Relaxed structures from a DFT study of Os on Cu's site at the top of the slip by 1/6[11-2] on (111) in Cu (Fm-3m)

They can include metastable forms and reference structures, such as a clean host or a free molecule. Learned potentials proposed many of the starting structures, and made any amorphous part.

A guest at one site (Cu131Os), relaxed in r2SCAN with the slip held:
132
Lattice="7.5852 -4.3793 0 0 8.7586 0 -0.5942 -0.343 22.775" pbc="T T T"
Cu 6.321 -3.648 0.994
Cu 2.528 -1.458 0.992
Cu 5.057 -1.46 0.994
Cu 1.264 0.73 0.994
Cu 3.793 0.729 0.993
Cu 6.321 0.731 0.994
Cu 0.001 2.919 0.992
Cu 2.527 2.92 0.993
Cu 5.055 2.919 0.991
Cu 1.264 5.109 0.994
Cu 3.793 5.108 0.994
Cu 0.001 7.298 0.994
Cu 5.057 -2.919 3.061
Cu 1.264 -0.73 3.058
Cu 3.792 -0.731 3.057
Cu 6.323 -0.73 3.054
Cu 0 1.46 3.058
Cu 2.528 1.46 3.052
Cu 5.056 1.46 3.056
Cu 1.263 3.65 3.057
Cu 3.792 3.649 3.056
Cu 6.32 3.649 3.053
Cu 0.001 5.839 3.061
Cu 2.529 5.841 3.054
Cu 3.793 -2.185 5.123
Cu 6.324 -2.19 5.124
Cu -0.002 -0.001 5.12
Cu 2.529 0 5.117
Cu 5.059 -0.002 5.118
Cu 1.265 2.19 5.117
Cu 3.792 2.189 5.115
Cu 6.317 2.186 5.118
Cu 0.004 4.377 5.123
Cu 2.528 4.383 5.118
Cu 5.052 4.378 5.118
Cu 1.265 6.572 5.124
Cu 6.311 -3.654 7.181
Cu 2.529 -1.458 7.189
Cu 5.061 -1.459 7.189
Cu 1.257 0.726 7.179
Cu 3.801 0.726 7.176
Cu 6.329 0.724 7.181
Cu 0.001 2.919 7.189
Cu 2.529 2.929 7.176
Cu 5.057 2.92 7.178
Cu 1.267 5.113 7.189
Cu 3.792 5.119 7.181
Cu -0.009 7.292 7.181
Cu 1.241 -0.755 9.25
Cu -0.033 1.452 9.25
Cu 5.09 1.455 9.244
Cu 3.805 3.681 9.244
Cu 5.055 -2.917 9.255
Cu 3.807 -0.743 9.273
Cu 6.328 -0.733 9.257
Os 2.533 1.462 9.292
Cu 6.31 3.643 9.251
Cu 1.26 3.669 9.273
Cu 0.001 5.836 9.255
Cu 2.529 5.846 9.257
Cu 4.473 -1.82 11.391
Cu 6.992 -1.796 11.386
Cu 0.692 0.399 11.364
Cu 3.209 0.357 11.437
Cu 5.726 0.384 11.385
Cu 1.914 2.6 11.437
Cu 4.441 2.564 11.357
Cu 6.992 2.582 11.375
Cu 0.661 4.783 11.391
Cu 3.195 4.767 11.385
Cu 5.732 4.764 11.375
Cu 1.941 6.953 11.386
Cu 6.994 -3.263 13.444
Cu 6.986 1.122 13.449
Cu 5.722 3.304 13.431
Cu 4.465 5.489 13.449
Cu 0.671 7.688 13.444
Cu 3.204 -1.084 13.471
Cu 5.726 -1.072 13.451
Cu 1.933 1.116 13.465
Cu 4.465 1.118 13.462
Cu 0.663 3.317 13.471
Cu 3.201 3.308 13.462
Cu 1.935 5.495 13.451
Cu 5.726 -2.531 15.511
Cu 1.932 -0.344 15.518
Cu 4.463 -0.342 15.522
Cu 6.986 -0.339 15.521
Cu 0.668 1.846 15.518
Cu 3.198 1.846 15.523
Cu 5.729 1.852 15.513
Cu 1.935 4.036 15.522
Cu 4.468 4.036 15.513
Cu 6.99 4.036 15.509
Cu 0.671 6.224 15.511
Cu 3.2 6.219 15.521
Cu 4.462 -1.803 17.581
Cu 6.99 -1.803 17.577
Cu 0.668 0.386 17.579
Cu 3.198 0.386 17.582
Cu 5.726 0.391 17.581
Cu 1.933 2.577 17.582
Cu 4.464 2.577 17.578
Cu 6.993 2.576 17.576
Cu 0.67 4.766 17.581
Cu 3.201 4.763 17.581
Cu 5.727 4.768 17.576
Cu 1.934 6.955 17.577
Cu 6.991 -3.262 19.643
Cu 3.197 -1.073 19.645
Cu 5.727 -1.072 19.639
Cu 1.933 1.116 19.641
Cu 4.461 1.118 19.645
Cu 6.992 1.117 19.643
Cu 0.669 3.305 19.645
Cu 3.199 3.305 19.645
Cu 5.728 3.307 19.638
Cu 1.936 5.496 19.639
Cu 4.463 5.497 19.643
Cu 0.67 7.685 19.643
Cu 5.726 -2.531 21.705
Cu 1.933 -0.342 21.705
Cu 4.463 -0.343 21.704
Cu 6.989 -0.343 21.707
Cu 0.67 1.846 21.705
Cu 3.197 1.846 21.707
Cu 5.728 1.848 21.705
Cu 1.935 4.037 21.704
Cu 4.464 4.036 21.705
Cu 6.99 4.036 21.706
Cu 0.671 6.224 21.705
Cu 3.198 6.224 21.707

A guest at one site (Cu131Os), relaxed in r2SCAN with the slip held:
132
Lattice="7.5852 -4.3793 0 0 8.7586 0 -0.5942 -0.343 22.775" pbc="T T T"
Cu 6.321 -3.65 0.992
Cu 2.529 -1.46 0.991
Cu 5.059 -1.461 0.988
Cu 1.265 0.73 0.985
Cu 3.793 0.73 0.991
Cu 6.321 0.729 0.994
Cu 0 2.92 0.991
Cu 2.529 2.92 0.991
Cu 5.055 2.918 0.988
Cu 1.264 5.112 0.988
Cu 3.792 5.11 0.994
Cu -0.001 7.299 0.992
Cu 1.264 -0.73 3.049
Cu 0 1.46 3.049
Cu 2.529 1.46 3.049
Cu 5.059 -2.922 3.057
Cu 3.797 -0.733 3.051
Cu 6.325 -0.731 3.057
Cu 5.054 1.457 3.056
Cu 3.789 3.648 3.056
Cu 6.316 3.646 3.053
Cu 1.264 3.655 3.051
Cu -0.001 5.843 3.057
Cu 2.529 5.843 3.057
Cu 3.799 -2.193 5.121
Cu 6.32 -2.189 5.121
Cu -0.013 -0.007 5.103
Cu 2.541 -0.008 5.103
Cu 5.064 -0.003 5.121
Cu 1.264 2.205 5.103
Cu 3.794 2.19 5.121
Cu 6.315 2.185 5.122
Cu 0 4.386 5.121
Cu 2.53 4.387 5.121
Cu 5.05 4.376 5.122
Cu 1.264 6.568 5.121
Cu 6.296 -3.649 7.194
Cu 2.542 -1.481 7.194
Cu 5.058 -1.46 7.192
Os 1.263 0.729 7.193
Cu 3.817 0.729 7.191
Cu 6.321 0.729 7.191
Cu -0.012 2.942 7.194
Cu 2.54 2.941 7.191
Cu 5.056 2.919 7.191
Cu 1.264 5.11 7.192
Cu 3.792 5.11 7.191
Cu -0.012 7.277 7.194
Cu 5.049 -2.917 9.263
Cu 1.263 -0.742 9.286
Cu 3.795 -0.73 9.266
Cu 6.315 -0.729 9.266
Cu -0.011 1.465 9.286
Cu 2.546 1.47 9.282
Cu 5.065 1.461 9.261
Cu 6.316 3.646 9.264
Cu 1.265 3.651 9.266
Cu 3.798 3.656 9.261
Cu -0.002 5.831 9.263
Cu 2.526 5.834 9.266
Cu 4.461 -1.803 11.383
Cu 6.987 -1.798 11.397
Cu 0.671 0.387 11.395
Cu 3.201 0.385 11.395
Cu 5.724 0.388 11.385
Cu 1.934 2.579 11.395
Cu 4.461 2.576 11.377
Cu 6.995 2.577 11.386
Cu 0.669 4.765 11.383
Cu 3.198 4.763 11.385
Cu 5.729 4.77 11.386
Cu 1.936 6.949 11.397
Cu 6.99 1.115 13.449
Cu 5.725 3.305 13.447
Cu 4.461 5.496 13.449
Cu 6.992 -3.263 13.453
Cu 3.2 -1.073 13.453
Cu 5.723 -1.071 13.456
Cu 1.934 1.117 13.457
Cu 4.465 1.119 13.452
Cu 0.67 3.308 13.453
Cu 3.202 3.308 13.452
Cu 1.933 5.492 13.456
Cu 0.67 7.686 13.453
Cu 5.727 -2.534 15.512
Cu 1.935 -0.344 15.516
Cu 4.462 -0.34 15.517
Cu 6.991 -0.344 15.515
Cu 0.67 1.847 15.516
Cu 3.199 1.847 15.513
Cu 5.729 1.846 15.515
Cu 1.936 4.034 15.517
Cu 4.463 4.038 15.515
Cu 6.989 4.035 15.513
Cu 0.669 6.226 15.512
Cu 3.197 6.226 15.515
Cu 4.464 -1.802 17.574
Cu 6.99 -1.804 17.579
Cu 0.669 0.386 17.574
Cu 3.197 0.388 17.579
Cu 5.728 0.386 17.579
Cu 1.934 2.575 17.579
Cu 4.463 2.577 17.574
Cu 6.991 2.577 17.579
Cu 0.671 4.767 17.574
Cu 3.198 4.767 17.579
Cu 5.727 4.766 17.579
Cu 1.933 6.955 17.579
Cu 6.992 -3.263 19.64
Cu 3.199 -1.073 19.638
Cu 5.725 -1.073 19.641
Cu 1.933 1.116 19.64
Cu 4.463 1.118 19.64
Cu 6.992 1.116 19.639
Cu 0.67 3.307 19.638
Cu 3.2 3.306 19.64
Cu 5.726 3.306 19.641
Cu 1.933 5.495 19.641
Cu 4.462 5.498 19.639
Cu 0.67 7.687 19.64
Cu 5.728 -2.534 21.701
Cu 1.935 -0.344 21.702
Cu 4.462 -0.342 21.704
Cu 6.991 -0.343 21.703
Cu 0.67 1.848 21.702
Cu 3.197 1.846 21.7
Cu 5.728 1.846 21.703
Cu 1.935 4.036 21.704
Cu 4.463 4.038 21.703
Cu 6.99 4.036 21.703
Cu 0.67 6.227 21.701
Cu 3.198 6.226 21.703

A guest at one site (Cu131Os), relaxed in r2SCAN with the slip held:
132
Lattice="7.5852 -4.3793 0 0 8.7586 0 -0.5942 -0.343 22.775" pbc="T T T"
Cu 6.32 -3.649 0.984
Cu 2.533 -1.462 0.986
Cu 5.06 -1.461 0.991
Cu 1.265 0.73 0.985
Cu 3.79 0.728 0.99
Cu 6.32 0.733 0.991
Cu 0 2.925 0.986
Cu 2.525 2.918 0.99
Cu 5.052 2.917 0.987
Cu 1.265 5.112 0.991
Cu 3.794 5.107 0.991
Cu 0 7.298 0.984
Cu 1.277 -0.738 3.037
Cu 0 1.475 3.037
Cu 6.308 3.642 3.037
Cu 5.055 -2.919 3.055
Cu 3.799 -0.732 3.056
Cu 6.321 -0.723 3.056
Cu 2.53 1.461 3.055
Cu 5.051 1.456 3.056
Cu 3.786 3.647 3.056
Cu 1.265 3.656 3.056
Cu 0 5.837 3.055
Cu 2.534 5.835 3.056
Cu 3.793 -2.19 5.127
Cu 6.308 -2.168 5.128
Os 0 0 5.127
Cu 2.554 0 5.127
Cu 5.057 0 5.127
Cu 1.277 2.212 5.127
Cu 3.792 2.19 5.127
Cu 6.308 2.168 5.128
Cu 0 4.38 5.127
Cu 2.528 4.38 5.127
Cu 5.031 4.379 5.128
Cu 1.277 6.547 5.128
Cu 6.309 -3.642 7.217
Cu 2.531 -1.461 7.2
Cu 5.051 -1.456 7.199
Cu 1.277 0.737 7.216
Cu 3.799 0.732 7.198
Cu 6.32 0.723 7.198
Cu 0 2.922 7.2
Cu 2.534 2.924 7.198
Cu 5.055 2.918 7.199
Cu 1.264 5.103 7.199
Cu 3.786 5.112 7.198
Cu 0 7.284 7.217
Cu 5.052 -2.918 9.27
Cu 1.265 -0.73 9.272
Cu 3.791 -0.729 9.265
Cu 6.32 -0.733 9.265
Cu 0 1.46 9.272
Cu 2.533 1.463 9.268
Cu 5.06 1.461 9.264
Cu 1.265 3.647 9.265
Cu 6.319 3.649 9.271
Cu 3.795 3.652 9.264
Cu -0.001 5.834 9.27
Cu 2.525 5.84 9.265
Cu 4.46 -1.802 11.389
Cu 6.991 -1.802 11.388
Cu 0.67 0.387 11.39
Cu 3.2 0.388 11.386
Cu 5.727 0.385 11.384
Cu 1.936 2.578 11.386
Cu 4.461 2.576 11.385
Cu 6.992 2.578 11.386
Cu 0.67 4.763 11.389
Cu 3.197 4.767 11.384
Cu 5.728 4.766 11.386
Cu 1.935 6.955 11.388
Cu 1.935 1.117 13.448
Cu 6.99 1.117 13.447
Cu 5.726 3.306 13.449
Cu 4.463 5.495 13.447
Cu 6.991 -3.261 13.451
Cu 3.198 -1.071 13.452
Cu 5.726 -1.074 13.451
Cu 4.464 1.116 13.451
Cu 0.671 3.305 13.452
Cu 3.198 3.308 13.451
Cu 1.933 5.496 13.451
Cu 0.671 7.685 13.451
Cu 5.726 -2.534 15.513
Cu 1.933 -0.342 15.514
Cu 4.463 -0.344 15.514
Cu 6.992 -0.342 15.509
Cu 0.67 1.845 15.514
Cu 3.199 1.847 15.51
Cu 5.727 1.847 15.514
Cu 1.934 4.037 15.514
Cu 4.463 4.036 15.514
Cu 6.991 4.036 15.51
Cu 0.669 6.226 15.513
Cu 3.199 6.226 15.509
Cu 4.461 -1.803 17.576
Cu 6.991 -1.802 17.573
Cu 0.669 0.386 17.575
Cu 3.199 0.388 17.575
Cu 5.728 0.386 17.574
Cu 1.935 2.576 17.575
Cu 4.462 2.576 17.575
Cu 6.991 2.578 17.575
Cu 0.669 4.765 17.576
Cu 3.198 4.768 17.574
Cu 5.728 4.766 17.575
Cu 1.935 6.956 17.573
Cu 6.991 -3.262 19.637
Cu 3.198 -1.072 19.638
Cu 5.726 -1.073 19.637
Cu 1.933 1.116 19.635
Cu 4.464 1.116 19.638
Cu 6.991 1.118 19.636
Cu 0.67 3.306 19.638
Cu 3.199 3.308 19.638
Cu 5.727 3.306 19.638
Cu 1.934 5.496 19.637
Cu 4.464 5.495 19.636
Cu 0.671 7.685 19.637
Cu 5.727 -2.532 21.7
Cu 1.934 -0.343 21.701
Cu 4.463 -0.343 21.703
Cu 6.991 -0.341 21.697
Cu 0.67 1.847 21.701
Cu 3.197 1.846 21.697
Cu 5.726 1.847 21.701
Cu 1.934 4.036 21.703
Cu 4.462 4.036 21.701
Cu 6.991 4.036 21.696
Cu 0.67 6.226 21.7
Cu 3.2 6.225 21.697

A guest at one site (Cu131Os), relaxed in r2SCAN with the slip held:
132
Lattice="7.5852 -4.3793 0 0 8.7586 0 -0.5942 -0.343 22.775" pbc="T T T"
Cu 6.296 -3.649 0.997
Cu 2.541 -1.482 0.997
Cu 5.057 -1.46 0.997
Os 1.264 0.73 0.997
Cu 3.818 0.73 0.996
Cu 6.321 0.73 0.997
Cu -0.013 2.942 0.997
Cu 2.541 2.942 0.996
Cu 5.057 2.92 0.997
Cu 1.264 5.109 0.997
Cu 3.792 5.109 0.997
Cu -0.013 7.277 0.997
Cu 5.05 -2.917 3.068
Cu 1.265 -0.745 3.087
Cu 3.795 -0.731 3.069
Cu 6.315 -0.726 3.069
Cu -0.013 1.467 3.087
Cu 2.541 1.467 3.087
Cu 5.063 1.462 3.068
Cu 6.319 3.648 3.069
Cu 1.265 3.651 3.069
Cu 3.798 3.654 3.068
Cu -0.001 5.832 3.068
Cu 2.529 5.832 3.069
Cu 3.79 -2.189 5.133
Cu 6.316 -2.187 5.138
Cu -0.001 -0.001 5.139
Cu 2.529 -0.001 5.141
Cu 5.055 0.002 5.134
Cu 1.264 2.19 5.141
Cu 3.797 2.192 5.137
Cu 6.324 2.191 5.134
Cu -0.001 4.376 5.133
Cu 2.529 4.377 5.134
Cu 5.059 4.382 5.134
Cu 1.264 6.564 5.138
Cu 6.321 -3.65 7.198
Cu 2.528 -1.46 7.198
Cu 5.055 -1.459 7.201
Cu 1.264 0.73 7.203
Cu 3.793 0.731 7.198
Cu 6.321 0.73 7.195
Cu 0 2.92 7.198
Cu 2.529 2.919 7.198
Cu 5.059 2.921 7.201
Cu 1.264 5.107 7.201
Cu 3.792 5.109 7.195
Cu 0 7.299 7.198
Cu 5.057 -2.92 9.262
Cu 1.265 -0.731 9.263
Cu 3.792 -0.729 9.263
Cu 6.321 -0.73 9.262
Cu -0.001 1.461 9.263
Cu 2.529 1.46 9.263
Cu 5.057 1.459 9.262
Cu 1.264 3.648 9.263
Cu 3.792 3.65 9.262
Cu 6.322 3.65 9.264
Cu -0.001 5.84 9.262
Cu 2.529 5.839 9.262
Cu 4.464 -1.802 11.378
Cu 6.99 -1.803 11.383
Cu 0.669 0.386 11.379
Cu 3.198 0.387 11.383
Cu 5.727 0.387 11.382
Cu 1.934 2.576 11.383
Cu 4.463 2.577 11.378
Cu 6.991 2.576 11.383
Cu 0.671 4.767 11.378
Cu 3.198 4.767 11.382
Cu 5.727 4.766 11.383
Cu 1.933 6.956 11.383
Cu 6.992 -3.263 13.445
Cu 3.199 -1.073 13.444
Cu 5.725 -1.073 13.446
Cu 1.933 1.116 13.445
Cu 4.463 1.118 13.445
Cu 6.992 1.116 13.444
Cu 0.67 3.307 13.444
Cu 3.2 3.306 13.445
Cu 5.726 3.306 13.446
Cu 1.933 5.495 13.446
Cu 4.462 5.498 13.444
Cu 0.67 7.687 13.445
Cu 5.728 -2.533 15.506
Cu 1.935 -0.344 15.507
Cu 4.462 -0.342 15.507
Cu 6.991 -0.343 15.507
Cu 0.67 1.848 15.507
Cu 3.197 1.846 15.505
Cu 5.728 1.846 15.507
Cu 1.935 4.036 15.507
Cu 4.463 4.037 15.507
Cu 6.991 4.036 15.507
Cu 0.67 6.227 15.506
Cu 3.198 6.226 15.507
Cu 4.464 -1.804 17.567
Cu 6.991 -1.803 17.57
Cu 0.67 0.387 17.565
Cu 3.199 0.387 17.57
Cu 5.727 0.387 17.572
Cu 1.935 2.576 17.57
Cu 4.461 2.576 17.567
Cu 6.99 2.577 17.57
Cu 0.67 4.768 17.567
Cu 3.198 4.766 17.572
Cu 5.727 4.766 17.57
Cu 1.934 6.956 17.57
Cu 6.991 -3.262 19.628
Cu 3.203 -1.075 19.63
Cu 5.73 -1.074 19.635
Cu 1.935 1.117 19.629
Cu 4.46 1.114 19.635
Cu 6.99 1.12 19.635
Cu 0.67 3.311 19.63
Cu 3.195 3.305 19.635
Cu 5.722 3.304 19.631
Cu 1.935 5.499 19.635
Cu 4.465 5.494 19.635
Cu 0.67 7.685 19.628
Cu 5.725 -2.532 21.699
Cu 1.947 -0.351 21.682
Cu 4.469 -0.346 21.7
Cu 6.991 -0.336 21.7
Cu 3.2 1.848 21.7
Cu 5.721 1.842 21.7
Cu 0.67 1.861 21.682
Cu 1.935 4.043 21.7
Cu 4.456 4.033 21.7
Cu 6.978 4.029 21.682
Cu 0.67 6.224 21.699
Cu 3.204 6.222 21.7

A guest at one site (Cu131Os), relaxed in r2SCAN with the slip held:
132
Lattice="7.5852 -4.3793 0 0 8.7586 0 -0.5942 -0.343 22.775" pbc="T T T"
Cu 6.327 -3.645 1.003
Cu 2.527 -1.467 1.003
Cu 5.057 -1.466 1.004
Cu 1.262 0.729 1.004
Cu 3.793 0.715 1.022
Cu 6.323 0.729 1.004
Cu -0.006 2.922 1.003
Cu 2.516 2.927 1.022
Cu 5.07 2.927 1.022
Cu 1.259 5.113 1.004
Cu 3.793 5.111 1.004
Cu 0.006 7.302 1.003
Cu 5.058 -2.922 3.069
Cu 1.267 -0.729 3.069
Cu 3.793 -0.735 3.073
Cu 6.318 -0.729 3.068
Cu 0.003 1.462 3.069
Cu 2.527 1.459 3.074
Cu 5.057 1.459 3.075
Cu 1.26 3.652 3.073
Cu 3.792 3.65 3.075
Cu 6.325 3.652 3.072
Cu -0.002 5.841 3.069
Cu 2.528 5.836 3.068
Cu 3.793 -2.192 5.136
Cu 6.321 -2.189 5.131
Cu 0.002 0.001 5.137
Cu 2.528 0 5.133
Cu 5.057 0 5.134
Cu 1.264 2.189 5.133
Cu 3.792 2.189 5.138
Cu 6.321 2.19 5.133
Cu -0.002 4.38 5.136
Cu 2.528 4.38 5.134
Cu 5.057 4.379 5.133
Cu 1.264 6.569 5.131
Cu 6.32 -3.649 7.195
Cu 2.528 -1.459 7.195
Cu 5.057 -1.459 7.196
Cu 1.266 0.731 7.198
Cu 3.793 0.729 7.196
Cu 6.32 0.731 7.197
Cu 0 2.919 7.195
Cu 2.528 2.92 7.196
Cu 5.057 2.92 7.196
Cu 1.265 5.109 7.196
Cu 3.793 5.108 7.197
Cu 0 7.298 7.195
Cu 5.056 -2.919 9.26
Cu 1.263 -0.73 9.26
Cu 3.792 -0.73 9.261
Cu 6.322 -0.73 9.258
Cu -0.001 1.459 9.26
Cu 2.53 1.461 9.26
Cu 5.056 1.46 9.26
Cu 1.264 3.649 9.261
Cu 3.793 3.649 9.26
Cu 6.321 3.65 9.259
Cu 0 5.838 9.26
Cu 2.529 5.84 9.258
Cu 4.462 -1.804 11.38
Cu 6.991 -1.802 11.378
Cu 0.67 0.387 11.379
Cu 3.198 0.388 11.379
Cu 5.727 0.387 11.377
Cu 1.935 2.576 11.379
Cu 4.461 2.576 11.378
Cu 6.992 2.577 11.378
Cu 0.669 4.766 11.38
Cu 3.199 4.767 11.377
Cu 5.728 4.766 11.378
Cu 1.935 6.955 11.378
Cu 6.991 -3.261 13.443
Cu 3.198 -1.072 13.441
Cu 5.726 -1.073 13.442
Cu 1.934 1.117 13.443
Cu 4.463 1.116 13.442
Cu 6.991 1.117 13.443
Cu 0.671 3.306 13.441
Cu 3.198 3.307 13.442
Cu 5.725 3.306 13.44
Cu 1.934 5.496 13.442
Cu 4.463 5.495 13.443
Cu 0.671 7.685 13.443
Cu 5.727 -2.533 15.507
Cu 1.934 -0.343 15.505
Cu 4.463 -0.343 15.505
Cu 6.993 -0.344 15.502
Cu 0.67 1.846 15.505
Cu 3.199 1.847 15.5
Cu 5.727 1.847 15.505
Cu 1.934 4.037 15.505
Cu 4.463 4.036 15.505
Cu 6.989 4.035 15.502
Cu 0.67 6.226 15.507
Cu 3.198 6.228 15.502
Cu 4.463 -1.8 17.57
Cu 6.993 -1.805 17.57
Cu 0.666 0.384 17.566
Cu 3.199 0.386 17.563
Cu 5.731 0.384 17.565
Cu 1.934 2.577 17.563
Cu 4.463 2.577 17.564
Cu 6.988 2.574 17.569
Cu 0.673 4.765 17.57
Cu 3.198 4.771 17.565
Cu 5.724 4.765 17.569
Cu 1.933 6.959 17.57
Cu 6.985 -3.265 19.635
Cu 3.198 -1.075 19.634
Cu 5.732 -1.077 19.635
Cu 1.921 1.109 19.617
Cu 4.475 1.109 19.617
Cu 6.997 1.114 19.635
Cu 0.668 3.307 19.634
Cu 3.198 3.321 19.617
Cu 5.729 3.307 19.635
Cu 1.934 5.503 19.635
Cu 4.464 5.503 19.635
Cu 0.664 7.681 19.635
Cu 5.727 -2.532 21.707
Cu 1.922 -0.365 21.707
Cu 4.475 -0.365 21.707
Cu 6.991 -0.343 21.707
Cu 0.645 1.847 21.707
Os 3.198 1.847 21.707
Cu 5.752 1.846 21.706
Cu 6.991 4.036 21.707
Cu 1.921 4.058 21.707
Cu 4.475 4.058 21.706
Cu 0.67 6.226 21.707
Cu 3.198 6.226 21.707
